Relaxed structures: amorphous SiO2/HfO2 with an oxide layer of 75% Cs and 25% Ba

Each slab has the added oxide between SiO2 below and HfO2 above. Learned potentials melted, quenched and relaxed it. DFT then relaxed only its middle, for up to 12 steps.

A slab (Ba2Cs6Hf24O101Si24), relaxed in r2SCAN:
157
Lattice="10.5 0 0 0 10.5 0 0 0 30" pbc="T T F"
O 7.008 1.477 5.116
O 7.602 4.289 5.149
O 7.91 9.407 5.202
O 3.692 1.853 5.316
O 3.615 4.779 5.417
O 8.846 6.849 5.375
O 2.352 7.379 5.492
O 5.194 10.15 5.52
O 0.074 8.82 5.725
O 2.514 9.981 5.818
Si 6.789 10.482 5.761
Si 7.038 2.917 5.886
Si 9.007 8.393 5.927
Si 7.943 5.652 6.021
Si 3.836 0.393 6.07
Si 3.943 3.288 6.071
Si 2.973 6.073 6.239
Si 1.629 8.667 6.213
O 6.534 6.389 6.334
O 5.534 3.272 6.427
O 1.665 5.462 6.99
O 8.116 2.613 7.052
O 4.109 6.675 7.245
O 2.869 3.189 7.301
O 8.678 5.124 7.386
O 6.96 10.434 7.381
O 8.649 8.45 7.526
O 0.127 3.354 7.604
O 3.984 0.674 7.676
Si 5.672 6.67 7.665
Si 1.584 4.051 7.769
O 1.655 8.47 7.839
Si 9.042 3.619 7.9
Si 7.398 9.168 8.302
O 6.181 8.06 8.361
O 5.913 5.393 8.633
Si 3.312 0.737 9.223
O 1.89 4.455 9.298
Si 1.704 8.78 9.395
O 1.954 10.371 9.422
O 8.794 3.391 9.488
O 2.742 2.151 9.748
O 7.84 9.732 9.691
Ba 6.912 1.445 9.862
O 10.116 5.547 9.974
O 2.955 8.125 10.147
O 0.335 8.227 10.094
O 4.508 0.36 10.247
Si 5.681 5.345 10.277
Si 2.021 3.377 10.486
Si 9.709 4.133 10.646
O 4.291 6.077 10.64
O 5.403 3.778 10.694
Si 0.126 6.817 10.881
O 0.462 3.152 10.989
O 6.98 5.968 11.031
Si 3.119 6.983 11.292
O 1.582 6.379 11.466
O 2.869 3.893 11.728
Si 4.802 0.453 11.944
O 9.385 6.952 11.925
O 8.824 4.388 11.97
O 6.37 0.347 12.112
Si 4.447 3.561 12.093
Si 8.101 5.913 12.249
O 4.407 1.981 12.358
Cs 9.579 9.899 12.633
O 3.72 10.035 12.646
O 3.616 7.471 12.725
O 5.011 4.452 13.227
Si 3.12 8.846 13.633
O 7.623 6.095 13.719
O 1.546 8.893 13.728
Cs 7.199 2.716 14.24
Cs 0.598 4.362 14.602
Ba 5.165 6.383 14.81
O 4.018 8.719 14.954
O 2.977 5.284 15.836
O 2.612 2.626 16.239
O 5.141 3.766 16.242
O 8.31 1.332 16.469
Si 3.512 3.959 16.513
Cs 5.004 0.484 16.567
Cs 1.832 7.868 16.793
Cs 8.014 8.705 16.79
O 0.074 3.378 17.754
O 5.989 6.261 18.041
Hf 9.026 2.006 18.07
Hf 1.775 2.144 18.056
Hf 5.824 4.327 18.087
O 0.324 0.764 18.158
O 3.587 3.967 18.199
O 7.513 3.384 18.474
O 3.022 0.706 18.632
O 9.422 5.853 18.729
O 9.971 8.318 18.712
O 3.78 7.461 19.035
O 8.61 0.416 19.371
Hf 0.108 4.548 19.613
Hf 0.007 9.841 19.64
O 5.563 0.133 19.668
O 1.703 3.021 19.845
O 5.426 3.873 19.946
Hf 5.593 7.084 19.91
O 7.108 8.4 19.948
O 1.844 5.583 20.179
Hf 8.788 7.099 20.207
O 9.374 3.052 20.259
O 1.837 9.261 20.333
Hf 3.729 0.172 20.379
Hf 3.426 3.939 20.47
O 7.135 5.806 20.509
Hf 2.682 7.387 20.63
Hf 7.238 0.008 20.706
Hf 7.484 3.688 20.699
O 3.966 2.044 21.106
O 4.264 5.836 21.085
O 4.389 8.774 21.122
O 9.434 9.013 21.133
O 6.949 1.903 21.166
O 9.782 5.622 21.175
O 3.048 0.306 22.721
O 8.298 0.289 22.72
O 3.048 3.8 22.714
O 8.298 3.79 22.715
O 3.048 7.309 22.718
O 8.298 7.293 22.718
O 0.327 0.3 22.916
O 5.577 0.297 22.913
O 0.327 3.797 22.916
O 5.577 3.797 22.91
O 0.325 7.302 22.918
O 5.577 7.3 22.912
Hf 4.462 2.048 23.199
Hf 9.713 2.047 23.202
Hf 4.465 5.549 23.196
Hf 9.715 5.546 23.201
Hf 4.461 9.05 23.203
Hf 9.711 9.049 23.205
Hf 1.798 0.302 24.308
Hf 7.047 0.292 24.305
Hf 1.803 3.8 24.302
Hf 7.05 3.792 24.3
Hf 1.8 7.303 24.304
Hf 7.048 7.293 24.303
O 5.901 2.046 24.727
O 8.342 2.041 24.673
O 0.652 2.052 24.732
O 3.095 2.055 24.676
O 5.904 5.546 24.724
O 8.347 5.537 24.673
O 0.657 5.552 24.727
O 3.098 5.552 24.668
O 5.9 9.045 24.731
O 8.342 9.038 24.679
O 0.65 9.054 24.733
O 3.093 9.054 24.678

A slab (Ba2Cs6Hf24O101Si24), relaxed in r2SCAN:
157
Lattice="10.5 0 0 0 10.5 0 0 0 31" pbc="T T F"
O 6.724 8.22 5.433
O 9.567 7.525 5.455
O 1.742 6.793 5.91
O 4.538 7.1 5.954
Si 8.147 7.855 6.222
Si 0.199 6.823 6.433
Si 5.357 8.448 6.372
O 7.968 3.675 6.603
O 10.166 5.298 6.682
Si 3.17 6.574 6.683
O 4.016 9.436 6.713
O 6.979 1.038 6.895
O 5.403 3.307 6.883
O 3.407 5.007 6.934
O 8.493 9.266 7.004
O 7.877 6.436 7.067
Si 6.842 2.643 7.231
Si 8.683 5.002 7.288
O 6.141 8.973 7.728
Si 7.304 10.127 7.716
Si 4.506 4.257 7.85
O 0.11 7.643 7.835
O 3.148 7.397 8.087
Si 3.329 9.028 8.162
O 1.824 9.548 8.412
O 6.963 2.756 8.841
O 5.345 5.358 8.763
O 3.683 3.305 8.861
O 8.854 4.557 8.862
Si 0.592 8.653 8.998
O 7.638 0.006 9.243
O 9.391 1.949 9.488
O 4.172 9.455 9.478
O 10.077 9.801 9.482
Si 8.348 3.216 9.584
Si 9.044 0.406 9.962
O 1.014 7.663 10.208
Si 3.135 3.456 10.357
Si 5.04 5.735 10.368
O 1.632 4.088 10.569
O 4.238 7.119 10.573
Si 4.371 8.699 10.915
O 4.146 4.536 11.009
O 3.139 2.021 11.111
O 8.1 3.774 11.079
O 6.335 5.843 11.32
O 9.473 6.341 11.311
O 5.833 9.043 11.541
O 9.072 0.285 11.561
Si 0.346 7.211 11.609
Si 8.86 4.957 11.94
Si 1.178 4.415 12.107
O 3.302 9.105 12.094
O 1.025 0.75 12.159
O 1.325 6.06 12.352
O 0.08 8.626 12.362
Si 2.284 1.712 12.484
O 10.142 4.109 12.468
Si 10.278 10.248 12.563
Cs 6.24 2.007 12.981
O 1.955 3.269 13.011
Si 6.35 5.77 12.997
Si 6.226 8.87 13.131
O 7.937 5.328 13.198
O 7.578 9.619 13.443
O 3.247 0.888 13.477
O 6.171 7.304 13.528
Si 3.461 9.751 13.624
O 5.388 4.776 13.714
O 5.05 9.619 13.986
O 9.905 0.008 14.078
O 2.597 9.076 14.776
Si 8.466 10.034 14.834
Cs 3.179 5.791 15.06
O 7.881 0.912 15.417
Cs 8.817 3.818 15.641
O 8.656 8.758 15.709
O 1.994 1.109 16.508
Hf 2.34 9.825 16.772
Cs 6.272 7.559 17.114
Cs 10.112 6.901 17.236
Ba 6.005 1.144 17.287
Ba 9.998 1.168 17.559
O 4.034 9.568 17.735
O 7.117 3.538 17.8
O 0.244 3.592 17.965
O 0.875 9.276 17.954
O 7.351 9.888 18.276
Cs 3.914 3.907 18.756
O 6.155 5.879 19.493
O 5.236 0.785 19.64
Hf 7.444 4.311 19.565
O 1.791 5.485 19.615
O 9.185 5.545 19.635
O 2.203 0.305 19.742
O 9.339 8.227 19.749
Hf 0.224 4.197 19.791
Hf 4.03 9.649 19.81
O 9.525 0.212 19.868
Hf 0.658 9.285 20.108
Hf 7.715 9.468 20.108
O 8.934 2.985 20.194
O 2.579 8.221 20.177
O 5.614 8.503 20.223
O 6.297 3.225 20.69
O 0.744 2.603 21.008
Hf 2.129 6.537 21.264
Hf 5.93 6.717 21.276
Hf 9.241 6.775 21.325
Hf 2.294 1.416 21.416
Hf 9.436 1.503 21.361
Hf 5.5 1.665 21.389
O 3.764 2.674 21.351
O 7.514 0.481 21.617
O 0.515 7.863 21.551
O 7.609 7.98 21.594
O 4.038 5.916 21.693
O 3.954 0.028 21.815
O 0.401 5.338 21.814
O 7.54 5.441 21.791
O 0.546 0.114 21.85
O 2.244 1.332 23.474
O 5.755 1.333 23.471
O 9.249 1.339 23.471
O 2.252 6.582 23.466
O 5.747 6.584 23.468
O 9.248 6.587 23.466
O 2.249 4.052 23.662
O 5.748 4.055 23.659
O 9.248 4.059 23.666
O 2.247 9.305 23.663
O 5.748 9.306 23.668
O 9.247 9.31 23.662
Hf 0.5 5.171 23.949
Hf 3.999 5.17 23.949
Hf 7.497 5.173 23.949
Hf 0.497 10.425 23.955
Hf 3.997 10.419 23.954
Hf 7.498 10.425 23.956
Hf 2.248 2.585 25.057
Hf 5.749 2.587 25.053
Hf 9.248 2.587 25.058
Hf 2.247 7.832 25.052
Hf 5.747 7.834 25.055
Hf 9.247 7.837 25.051
O 0.495 1.291 25.432
O 4 1.29 25.423
O 7.502 1.292 25.431
O 0.5 6.54 25.42
O 3.998 6.538 25.424
O 7.497 6.541 25.423
O 0.499 3.734 25.48
O 3.999 3.732 25.479
O 7.496 3.735 25.478
O 0.496 8.982 25.479
O 3.995 8.98 25.482
O 7.498 8.983 25.481

A slab (Ba2Cs6Hf24O101Si24), relaxed in r2SCAN:
157
Lattice="10.5 0 0 0 10.5 0 0 0 30" pbc="T T F"
O 8.241 4.316 5.065
O 5.349 4.508 5.198
O 0.232 5.026 5.184
O 10.277 2.437 5.587
O 2.716 5.594 5.598
O 0.695 7.567 5.655
Si 9.689 3.949 5.771
O 0.072 10.287 5.833
Si 6.854 4.629 5.88
O 8.18 1.117 6.027
Si 1.188 6.043 6.002
O 2.595 9.152 6.014
Si 3.985 4.705 6.123
O 5.634 1.477 6.247
Si 0.996 9.025 6.321
Si 9.772 1.103 6.385
O 3.477 3.138 6.362
O 6.851 6.189 6.39
O 5.046 8.304 6.826
Si 7.044 1.832 6.942
O 6.988 3.467 7.031
Si 4.295 1.884 7.059
Si 3.743 9.258 7.163
Si 5.669 6.847 7.329
O 3.729 0.395 7.376
O 9.613 4.097 7.398
O 4.532 5.652 7.374
O 0.929 5.877 7.613
O 0.747 9.041 7.932
O 9.845 1.242 8.036
O 7.288 1.22 8.438
O 4.702 2.615 8.443
Si 10.188 5.199 8.436
O 3.22 8.6 8.556
O 8.946 6.193 8.721
O 6.398 7.083 8.754
O 2.815 4.599 9.072
Si 8.689 1.309 9.244
Si 1.735 8.781 9.152
O 2.486 1.874 9.372
Si 3.497 3.263 9.359
Si 7.704 6.611 9.657
O 0.178 4.535 9.816
O 8.37 2.709 10.04
O 8.8 10.485 10.161
O 1.324 7.719 10.286
O 1.585 10.068 10.345
O 8.086 7.912 10.524
Si 1.717 1.23 10.596
O 7.434 5.265 10.574
Cs 5.374 0.12 10.822
O 0.302 1.997 10.809
O 4.096 3.206 10.894
Si 0.269 3.637 11.134
Si 7.917 3.809 11.176
Si 8.556 9.293 11.305
Si 1.131 8.728 11.599
O 10.09 8.987 11.865
O 2.542 1.44 11.999
O 1.657 3.865 12.02
O 9.39 3.942 11.951
Si 3.087 3.007 12.128
O 6.701 3.265 12.086
Cs 4.128 6.45 12.34
O 7.625 9.689 12.48
O 2.13 8.608 12.762
Si 5.694 2.761 13.343
O 5.434 1.23 13.396
O 4.052 3.421 13.359
Cs 9.489 2.155 14.467
O 6.367 3.446 14.623
O 8.627 4.912 14.58
Cs 9.819 7.37 14.573
O 6.107 6.013 14.754
Si 7.171 4.784 15.146
O 3.64 7.095 15.342
Cs 6.904 10.151 15.457
Cs 2.748 9.814 15.711
O 1.514 4.895 15.931
Si 5.06 6.547 15.909
Ba 2.908 2.873 16.096
O 0.71 1.573 16.649
O 4.482 5.197 16.725
O 7.229 4.627 16.757
O 5.83 7.684 16.762
Hf 2.394 6.317 16.928
O 1.031 7.755 17.071
O 5.938 2.103 17.261
Ba 9.961 4.566 17.517
Hf 5.76 4.117 18.012
Hf 0.042 1.183 18.437
O 8.907 2.403 18.357
O 3.932 2.93 18.43
O 3.723 7.149 18.353
O 6.643 9.908 18.439
O 9.373 9.861 18.434
O 9.234 6.805 18.496
O 4.184 9.921 18.572
O 1.805 5.457 18.745
Hf 5.52 8.14 18.737
Hf 0.106 8.3 18.833
Hf 5.481 1.111 18.886
O 1.369 10.164 18.94
O 6.348 5.995 19.026
O 1.139 2.589 19.389
O 6.298 3.237 19.674
Hf 8.032 9.872 20.046
Hf 2.889 2.958 20.092
Hf 2.921 6.441 20.07
Hf 8.04 6.463 20.059
Hf 2.89 9.716 20.102
Hf 8.139 2.694 20.174
O 1.615 7.994 20.185
O 6.888 8.172 20.256
O 6.845 0.986 20.388
O 3.84 1.15 20.511
O 8.934 4.607 20.468
O 9.412 1.043 20.595
O 3.833 4.681 20.615
O 4.194 8.133 20.59
O 9.391 8.202 20.606
O 2.876 2.88 22.252
O 8.125 2.874 22.253
O 2.874 6.375 22.252
O 8.124 6.377 22.252
O 2.873 9.874 22.251
O 8.123 9.876 22.253
O 0.155 2.875 22.448
O 0.153 6.371 22.449
O 5.403 6.377 22.448
O 0.151 9.874 22.449
O 5.404 9.876 22.449
O 5.403 2.875 22.45
Hf 4.292 1.125 22.733
Hf 9.54 1.125 22.735
Hf 4.289 4.626 22.735
Hf 9.54 4.623 22.736
Hf 4.289 8.126 22.734
Hf 9.539 8.122 22.735
Hf 1.627 2.874 23.839
Hf 6.877 2.875 23.839
Hf 1.627 6.372 23.839
Hf 6.875 6.375 23.838
Hf 1.626 9.873 23.836
Hf 6.878 9.875 23.84
O 2.923 1.126 24.204
O 8.174 1.128 24.21
O 2.923 4.628 24.211
O 8.171 4.626 24.207
O 2.924 8.125 24.209
O 8.175 8.125 24.211
O 0.482 1.125 24.262
O 5.731 1.125 24.264
O 0.48 4.623 24.265
O 5.73 4.627 24.263
O 0.482 8.123 24.259
O 5.732 8.127 24.262

A slab (Ba2Cs6Hf24O101Si24), relaxed in r2SCAN:
157
Lattice="10.5 0 0 0 10.5 0 0 0 30" pbc="T T F"
O 6.974 1.133 5.062
O 4.211 0.313 5.243
O 1.548 0.157 5.287
O 9.504 0.503 5.253
O 8.792 3.213 5.252
Si 8.408 1.641 5.651
O 10.424 8.464 5.78
Si 5.689 0.572 5.913
O 9.564 5.928 5.9
Si 0.152 10.073 5.946
Si 2.854 0.858 5.959
O 3.076 2.492 6.034
Si 8.686 4.574 6.198
O 7.142 5.053 6.179
O 6.045 9.573 6.407
Si 9.586 7.378 6.678
O 4.683 4.481 6.796
O 8.088 7.968 6.777
O 5.433 1.809 6.95
Si 4.251 2.934 7.095
Si 5.97 5.375 7.243
O 8.391 1.663 7.286
O 5.741 6.997 7.322
Si 6.633 8.383 7.32
O 2.651 0.529 7.569
O 0.504 2.255 7.624
O 0.215 10.229 7.582
O 9.149 4.119 7.691
Si 9.465 2.589 8.088
Si 1.196 0.878 8.203
O 10.138 7.206 8.211
O 3.826 2.789 8.635
O 6.43 4.784 8.679
O 6.766 9.087 8.762
Si 4.827 4.165 9.347
O 3.789 5.411 9.296
O 1.952 7.543 9.287
Si 0.384 7.171 9.618
O 9.272 2.39 9.671
O 4.522 7.801 9.733
O 1.352 0.75 9.828
O 6.644 1.66 9.788
Si 3.281 6.838 9.928
Si 5.783 8.76 10.018
O 0.507 5.694 10.346
Si 8.151 1.519 10.427
O 5.08 10.14 10.432
O 8.705 0.023 10.524
O 9.983 8.104 10.614
O 5.403 3.785 10.81
Si 6.078 2.368 11.172
O 6.631 8.074 11.194
O 2.587 3.865 11.28
Si 1.661 5.215 11.411
O 2.745 6.463 11.442
Si 9.468 9.411 11.448
Si 1.52 0.556 11.459
O 7.622 2.296 11.824
Si 4.602 0.051 11.909
O 2.975 10.447 11.934
O 0.352 10.058 11.982
O 4.996 1.619 12.088
O 1.23 1.932 12.246
O 8.409 9.136 12.652
Si 2.017 3.283 12.769
O 0.951 4.652 12.783
Si 6.812 8.563 12.764
O 5.568 9.713 12.927
Cs 8.331 5.148 13.429
O 6.686 7.479 13.859
O 2.753 3.162 14.124
Cs 9.57 1.495 14.448
Cs 1.026 7.457 14.456
O 1.313 9.935 15.263
Cs 4.989 5.569 15.357
Cs 3.868 0.526 15.496
O 8.005 3.748 15.867
Cs 7.266 9.584 16.409
O 9.742 8.452 16.491
O 2.529 6.258 16.733
Ba 2.031 3.635 16.939
Hf 0.561 9.845 17.019
O 9.647 0.84 17.059
Si 7.311 3.638 17.299
O 2.01 0.907 17.432
O 6.272 2.377 17.498
O 6.814 5.172 17.767
Ba 9.368 6.541 18.01
O 1.244 8.279 18.497
O 8.35 3.312 18.579
O 0.942 5.244 18.657
O 4.186 5.239 18.715
Hf 2.52 6.565 18.659
O 7.267 7.903 18.738
O 4.214 0.062 18.848
O 4.288 7.808 18.787
Hf 9.477 1.523 18.914
O 3.967 2.561 18.97
O 0.751 2.673 18.953
Hf 5.812 6.47 19.122
O 7.775 0.344 19.233
Hf 5.76 1.288 19.242
Hf 2.389 1.208 19.339
O 0.291 0.107 19.433
Hf 4.133 3.982 20.407
Hf 0.758 4.121 20.403
Hf 0.843 8.946 20.417
Hf 4.17 9.107 20.381
Hf 7.514 9.068 20.364
Hf 7.875 3.993 20.544
O 6.082 5.046 20.511
O 9.421 5.147 20.527
O 2.5 5.118 20.606
O 9.415 8.249 20.707
O 2.473 10.238 20.706
O 5.851 10.254 20.693
O 5.98 2.531 20.785
O 2.458 7.724 20.823
O 9.304 2.463 20.868
O 2.392 2.595 20.939
O 5.903 7.716 20.877
O 0.681 3.688 22.538
O 4.173 3.688 22.535
O 7.684 3.686 22.537
O 0.679 8.936 22.531
O 4.176 8.935 22.53
O 7.685 8.936 22.532
O 0.677 1.16 22.732
O 4.175 1.159 22.729
O 7.681 1.158 22.727
O 0.676 6.407 22.73
O 4.179 6.408 22.73
O 7.677 6.406 22.726
Hf 2.426 2.275 23.021
Hf 5.928 2.272 23.014
Hf 9.429 2.276 23.019
Hf 2.427 7.522 23.012
Hf 5.929 7.523 23.015
Hf 9.428 7.524 23.012
Hf 0.677 4.937 24.123
Hf 4.176 4.936 24.121
Hf 7.677 4.939 24.12
Hf 0.677 10.184 24.118
Hf 4.176 10.184 24.116
Hf 7.68 10.187 24.116
O 2.426 0.83 24.547
O 5.928 0.832 24.539
O 9.427 0.834 24.546
O 2.429 3.64 24.497
O 5.924 3.641 24.485
O 9.432 3.642 24.496
O 2.426 6.084 24.544
O 5.929 6.084 24.547
O 9.424 6.085 24.544
O 2.43 8.887 24.486
O 5.929 8.891 24.485
O 9.431 8.89 24.488

A slab (Ba2Cs6Hf24O101Si24), relaxed in r2SCAN:
157
Lattice="10.5 0 0 0 10.5 0 0 0 30" pbc="T T F"
O 3.003 5.303 5.039
O 2.218 7.992 5.073
O 0.328 6.162 5.272
O 0.389 10.054 5.31
O 3.007 0.001 5.602
O 3.948 2.685 5.593
Si 1.937 6.441 5.577
O 8.006 0.011 5.731
O 5.602 4.932 5.819
O 9.13 8.247 5.798
Si 1.809 9.397 5.835
Si 4.059 4.326 5.885
O 8.254 5.712 6.037
Si 9.46 9.825 6.093
Si 9.542 6.713 6.15
Si 3.913 1.186 6.312
O 5.473 0.71 6.468
Si 6.841 5.403 6.817
Si 6.946 0.243 6.974
O 2.064 6.485 7.203
O 3.537 4.511 7.366
O 1.465 8.93 7.398
O 6.519 6.773 7.64
O 9.767 10.467 7.583
O 10.076 6.903 7.677
O 3.166 1.264 7.757
O 6.835 9.361 7.844
O 7.665 1.368 7.925
O 7.048 4.171 7.872
Si 1.074 7.456 8.038
Si 9.141 1.09 8.6
Si 6.793 7.977 8.699
O 10.055 2.446 8.835
Si 3.41 4.185 8.905
Si 3.144 0.407 9.131
O 2.08 3.284 9.109
O 3.644 9.35 9.207
O 4.843 3.547 9.281
Si 6.43 3.883 9.402
O 8.263 7.777 9.416
O 0.566 7.879 9.601
O 3.172 5.55 9.719
Si 0.617 3.224 9.8
O 1.699 0.4 9.893
O 5.7 7.952 9.86
O 9.043 0.404 10.001
O 4.166 1.196 10.113
O 7.048 2.583 10.236
O 0.074 4.635 10.302
O 6.596 5.135 10.43
Si 9.563 7.809 10.404
Si 4.38 8.6 10.477
O 0.893 2.465 11.225
Si 3.256 5.914 11.299
O 3.505 7.522 11.274
Si 1.453 0.977 11.39
Si 9.174 0.085 11.534
O 9.805 6.669 11.496
O 9.064 8.981 11.528
Si 4.333 0.733 11.647
O 4.744 9.675 11.641
Si 6.921 2.256 11.838
Si 0.194 5.338 11.816
O 4.462 5.068 11.983
O 1.822 5.699 11.992
O 0.204 0.241 12.136
Si 6.154 5.16 12.051
O 8.122 1.143 12.246
O 2.815 0.88 12.293
O 5.526 1.541 12.321
O 6.818 3.685 12.586
O 6.559 6.315 13.008
O 10.218 4.657 13.13
Cs 10.426 2.237 14.281
Cs 7.579 8.588 14.279
Cs 1.261 8.727 14.323
Cs 7.744 4.548 15.587
O 6.929 0.688 15.71
O 2.081 0.304 15.899
Cs 1.008 5.387 15.951
O 9.401 7.275 16.248
Ba 4.436 1.344 16.446
O 9.883 10.169 16.503
Cs 4.706 6.505 16.572
O 2.043 2.752 16.98
Hf 8.186 0.665 17.113
O 9.666 2.223 17.21
O 5.426 3.583 17.206
Hf 0.932 0.983 17.271
O 1.614 7.854 17.483
Hf 10.132 8.318 17.665
O 3.374 5.144 18.5
O 7.893 9.781 18.545
O 7.432 1.915 18.569
O 3.854 10.245 18.602
O 7.679 4.508 18.726
O 0.403 4.564 18.662
O 0.762 9.922 18.712
Hf 2.285 3.5 18.796
Hf 5.945 3.421 19.055
Hf 9.236 3.351 19.085
Hf 2.627 8.677 19.065
O 1.059 1.908 19.291
O 3.893 2.414 19.319
O 9.775 7.209 19.337
O 4.368 7.574 19.289
Ba 7.285 7.123 20.124
Hf 7.519 0.506 20.25
Hf 4.264 0.677 20.339
Hf 0.418 5.855 20.282
Hf 3.75 5.956 20.274
Hf 0.329 0.435 20.438
O 9.215 1.763 20.367
O 2.014 7.203 20.36
O 5.956 1.847 20.513
O 5.494 4.865 20.529
O 2.161 4.567 20.765
O 9.415 4.576 20.802
O 5.816 9.827 20.792
O 2.325 10.056 20.785
O 9.203 9.777 20.871
O 0.493 5.835 22.446
O 3.986 5.834 22.448
O 7.489 5.838 22.447
O 0.484 0.589 22.462
O 3.986 0.586 22.465
O 7.483 0.587 22.461
O 0.488 3.307 22.646
O 3.989 3.305 22.648
O 7.488 3.308 22.64
O 0.489 8.561 22.65
O 3.987 8.559 22.652
O 7.486 8.561 22.656
Hf 2.239 4.422 22.928
Hf 5.738 4.424 22.927
Hf 9.238 4.425 22.926
Hf 2.238 9.675 22.944
Hf 5.737 9.676 22.948
Hf 9.238 9.676 22.945
Hf 0.486 1.841 24.044
Hf 3.988 1.84 24.046
Hf 7.487 1.843 24.041
Hf 0.489 7.084 24.034
Hf 3.987 7.083 24.036
Hf 7.488 7.085 24.038
O 2.233 0.541 24.419
O 5.739 0.545 24.422
O 9.235 0.547 24.417
O 2.237 5.786 24.404
O 5.741 5.791 24.399
O 9.24 5.792 24.399
O 2.238 2.984 24.462
O 5.739 2.989 24.462
O 9.235 2.99 24.46
O 2.238 8.228 24.465
O 5.734 8.232 24.471
O 9.241 8.233 24.466

A slab (Ba2Cs6Hf24O101Si24), relaxed in r2SCAN:
157
Lattice="10.5 0 0 0 10.5 0 0 0 30" pbc="T T F"
O 5.545 3.432 5.219
O 0.218 3.483 5.214
O 7.656 1.917 5.288
O 2.867 2.865 5.252
O 0.972 0.906 5.351
O 0.403 8.743 5.408
O 8.999 10.304 5.407
O 10.279 6.094 5.525
O 8.203 4.44 5.623
Si 1.363 2.436 5.741
Si 7.058 3.302 5.836
O 2.228 7.192 5.937
Si 0.024 10.211 5.929
Si 9.795 4.607 5.975
Si 4.264 2.882 6.098
Si 0.621 7.326 6.148
O 6.435 10.212 6.148
Si 7.805 0.562 6.152
O 4.045 9.175 6.398
O 4.459 1.349 6.627
Si 3.308 7.849 6.946
Si 5.028 10.358 6.931
O 4.31 6.599 7.236
O 1.403 2.57 7.362
O 6.815 3.069 7.407
O 4.238 3.925 7.356
O 10.083 4.404 7.586
O 0.079 10.281 7.566
O 8.265 0.832 7.697
O 0.199 7.421 7.732
O 2.075 5.135 7.767
Si 3.682 5.298 7.989
Si 1.043 3.939 8.162
O 2.537 8.238 8.335
O 5.268 10.115 8.51
Si 9.358 0.05 8.619
Si 6.435 3.197 8.925
Si 1.127 7.817 9.017
O 8.667 9.129 9.018
O 6.456 4.784 9.275
O 5.084 2.489 9.399
O 3.919 5.594 9.563
O 1.255 3.661 9.733
O 7.625 2.559 9.821
O 9.794 0.948 9.884
O 2.845 1.466 10.017
O 0.616 9.04 9.997
O 1.202 6.61 10.107
O 7.85 6.775 10.076
Si 5.219 9.606 10.056
O 4.409 8.204 10.196
Si 8.025 8.37 10.28
Si 6.947 5.542 10.598
O 6.688 9.178 10.642
Si 2.046 2.653 10.746
Si 4.278 6.677 10.716
Si 4.404 1.908 10.777
O 4.76 0.29 11.044
Si 10.029 1.282 11.441
Si 7.397 2.799 11.399
O 5.689 6.197 11.397
Si 0.068 8.956 11.537
O 3.414 3.058 11.614
O 7.647 4.45 11.627
O 9.016 8.447 11.563
O 0.788 2.248 11.732
Si 1.526 6.51 11.73
O 5.92 2.37 11.85
O 3.163 6.623 11.868
O 8.679 1.996 12.073
O 10.433 10.418 12.219
O 0.973 7.946 12.384
O 0.981 5.278 12.508
Ba 10.081 3.725 13.947
Cs 6.993 0.201 14.078
Cs 7.371 6.711 14.213
Cs 3.37 5.067 14.549
O 9.107 1.71 15.16
O 5.031 7.132 15.598
O 9.369 5.113 15.959
Cs 10.282 8.428 16.02
O 0.975 3.25 16.161
Cs 3.46 0.632 16.415
Hf 10.135 1.719 16.803
O 1.697 6.281 16.829
O 6.282 9.67 16.752
O 0.825 0.271 16.977
Hf 0.297 4.793 17.265
Hf 5.539 7.875 17.265
O 7.363 6.991 17.364
Ba 7.365 4.421 17.571
O 8.531 1.238 18.081
O 9.921 3.215 18.346
O 3.724 8.482 18.282
O 5.497 1.309 18.518
O 4.603 5.909 18.49
Hf 2.657 6.619 18.485
Hf 7.028 10.486 18.494
O 9.59 5.961 18.673
O 9.209 9.127 18.868
O 1.625 4.96 19.149
Hf 8.12 7.447 19.183
O 6.404 8.671 19.274
O 7.204 3.298 19.817
O 1.392 7.427 19.837
Cs 2.014 2.244 20.011
Hf 8.894 2.222 19.969
O 7.111 5.96 20.031
O 1.994 9.918 20.021
Hf 3.777 9.208 20.199
Hf 0.156 9.232 20.328
O 7.306 0.814 20.4
Hf 5.728 2.047 20.394
Hf 0.168 5.697 20.369
Hf 5.288 5.666 20.423
O 9.891 0.546 20.815
O 4.572 3.83 20.818
O 4.405 0.461 20.885
O 9.766 3.923 20.893
O 4.179 7.324 20.876
O 9.545 7.435 20.896
O 0.446 2.173 22.541
O 5.695 2.172 22.54
O 0.447 5.674 22.542
O 5.697 5.675 22.542
O 0.447 9.173 22.541
O 5.697 9.173 22.542
O 3.168 2.171 22.736
O 8.418 2.171 22.735
O 3.168 5.67 22.737
O 8.419 5.67 22.737
O 3.169 9.169 22.737
O 8.418 9.17 22.737
Hf 4.281 0.42 23.024
Hf 9.532 0.42 23.024
Hf 4.282 3.92 23.025
Hf 9.534 3.92 23.025
Hf 4.283 7.42 23.026
Hf 9.533 7.421 23.025
Hf 1.696 2.169 24.125
Hf 6.945 2.169 24.125
Hf 1.696 5.668 24.127
Hf 6.947 5.668 24.127
Hf 1.697 9.167 24.127
Hf 6.946 9.168 24.125
O 0.401 0.422 24.498
O 2.842 0.418 24.547
O 5.65 0.424 24.498
O 8.092 0.418 24.548
O 0.4 3.922 24.499
O 5.651 3.923 24.497
O 8.092 3.918 24.549
O 0.4 7.424 24.501
O 2.841 7.416 24.549
O 5.65 7.423 24.5
O 8.091 7.418 24.549
O 2.842 3.919 24.55
